Relaxed structures: Sr0.5Pb0.5SnO3/Sr0.5Pb0.5HfO3 on KTa0.75Nb0.25O3(001)

Each layer is strained to the substrate's lattice, and an alloy is one ordered cell. In a superlattice, the layers' middles were held while the interfaces relaxed.

Bulk Sr0.5Pb0.5SnO3, strained in its (001) plane, started from a⁻a⁻c⁺ tilts (Sr0.5Pb0.5SnO3), relaxed in r2SCAN:
{"group": "P2_1/m", "cell": {"a": 5.645, "b": 8.257, "c": 5.645, "beta": 90.0}, "sites": [["O", "2e", 0.0546, 0.75, 0.0139], ["O", "2e", 0.443, 0.75, 0.5016], ["O", "4f", 0.2124, 0.034, 0.2874], ["O", "4f", 0.2957, 0.0225, 0.7951], ["Pb", "2e", 0.002, 0.75, 0.4808], ["Sn", "2a", 0, 0, 0], ["Sn", "2d", 0.5, 0, 0.5], ["Sr", "2e", 0.4942, 0.25, 0.0233]]}

Bulk Sr0.5Pb0.5SnO3, strained in its (001) plane, started from a⁻a⁻c⁻ tilts (Sr0.5Pb0.5SnO3), relaxed in r2SCAN:
{"group": "P2/c", "cell": {"a": 5.645, "b": 5.645, "c": 8.29, "beta": 90.42}, "sites": [["O", "2e", 0, 0.0316, 0.75], ["O", "2f", 0.5, 0.4611, 0.75], ["O", "4g", 0.1977, 0.3028, 0.0123], ["O", "4g", 0.2969, 0.2032, 0.486], ["Pb", "2f", 0.5, 0.0128, 0.75], ["Sn", "2a", 0, 0, 0], ["Sn", "2b", 0.5, 0.5, 0], ["Sr", "2e", 0, 0.4972, 0.75]]}

A superlattice of the two layers (11 Hf, 72 O, 12 Pb, 13 Sn and 12 Sr atoms), relaxed in r2SCAN:
120
Lattice="5.645 0 0 0 5.645 0 0 -0.0961 49.9657" pbc="T T T"
Hf 5.627 0.011 0.019
Sn 2.82 2.837 0.026
O 3.944 1.155 0.142
O 4.452 4.002 0.238
O 0.182 0.065 2.113
Pb 0.055 2.781 2.13
O 2.594 2.769 2.112
Sr 2.806 5.627 2.089
O 4.545 1.702 4.124
O 3.904 4.541 4.091
Hf 2.817 2.798 4.202
Hf 0.006 5.626 4.206
O 1.755 1.048 4.326
O 1.093 3.894 4.289
O 2.989 2.82 6.306
Pb 5.579 2.812 6.309
Sr 2.846 5.608 6.313
O 5.502 5.587 6.309
O 1.1 1.688 8.319
O 1.75 4.536 8.333
Hf 2.822 2.788 8.411
Hf 0 5.61 8.411
O 3.895 1.039 8.489
O 4.545 3.887 8.503
Pb 0.066 2.779 10.514
O 2.659 2.779 10.514
O 0.133 5.601 10.514
Sr 2.809 5.601 10.514
O 4.545 1.671 12.524
O 3.895 4.519 12.538
Hf 2.822 2.77 12.616
Hf 0 5.593 12.616
O 1.75 1.021 12.694
O 1.1 3.869 12.708
O 2.986 2.761 14.719
Pb 5.579 2.761 14.719
Sr 2.836 5.584 14.719
O 5.512 5.584 14.719
O 1.1 1.654 16.716
Hf 2.821 2.753 16.822
O 1.746 4.5 16.751
Hf 5.643 5.579 16.821
O 3.894 1.005 16.89
O 4.539 3.859 16.925
O 0.141 -0.034 18.925
Pb 0.064 2.735 18.926
O 2.655 2.709 18.925
Sr 2.8 5.583 18.918
O 4.545 1.644 20.946
O 3.892 4.493 20.897
Hf 2.828 2.748 21.024
Hf 5.64 5.568 21.023
O 1.738 1.003 21.14
O 1.098 3.842 21.09
O 3.033 2.785 23.117
Pb 5.601 2.79 23.103
O 5.458 5.454 23.119
Sr 2.838 5.57 23.139
O 1.181 1.541 24.956
O 1.695 4.401 25.065
Sn 2.824 2.711 25.186
Sn 0.015 5.539 25.189
O 3.959 1.024 25.294
O 4.471 3.896 25.415
Pb 0.043 2.619 27.245
O 0.275 -0.006 27.256
O 2.535 2.705 27.255
Sr 2.86 5.426 27.252
O 4.455 3.918 29.049
O 3.97 1.048 29.158
Sn 2.83 2.724 29.322
Sn 5.644 5.547 29.323
O 1.677 4.394 29.482
O 1.198 1.529 29.591
Sr 2.79 0.03 31.384
O 3.14 2.723 31.387
Pb 5.632 2.833 31.384
O 5.347 5.463 31.388
O 1.199 1.526 33.171
O 1.669 4.392 33.266
Sn 2.822 2.726 33.451
Sn 0 5.549 33.451
O 3.976 1.061 33.637
O 4.446 3.926 33.732
O 0.308 -0.018 35.516
Pb 0.011 2.618 35.516
O 2.501 2.736 35.516
Sr 2.855 5.418 35.516
O 4.446 3.926 37.299
O 3.976 1.061 37.394
Sn 2.822 2.726 37.58
Sn 0 5.549 37.58
O 1.669 4.392 37.766
O 1.199 1.526 37.861
Sr 2.79 0.035 39.644
O 3.144 2.717 39.644
Pb 5.634 2.835 39.644
O 5.337 5.471 39.644
O 1.197 1.528 41.431
O 1.668 4.394 41.528
Sn 2.822 2.727 41.708
Sn 5.642 5.55 41.707
O 3.971 1.059 41.89
O 4.444 3.927 41.987
O 0.293 -0.014 43.773
Pb 0.014 2.62 43.775
O 2.505 2.731 43.773
Sr 2.852 5.421 43.774
O 4.455 3.91 45.579
O 3.96 1.05 45.677
Sn 2.814 2.726 45.84
Sn 5.642 5.548 45.836
O 1.678 4.404 46.006
O 1.182 1.539 46.109
Sr 2.788 0.023 47.91
O 3.118 2.739 47.904
Pb 5.6 2.826 47.906
O 5.389 5.474 47.898
O 1.186 1.56 49.777
O 1.689 4.416 49.884
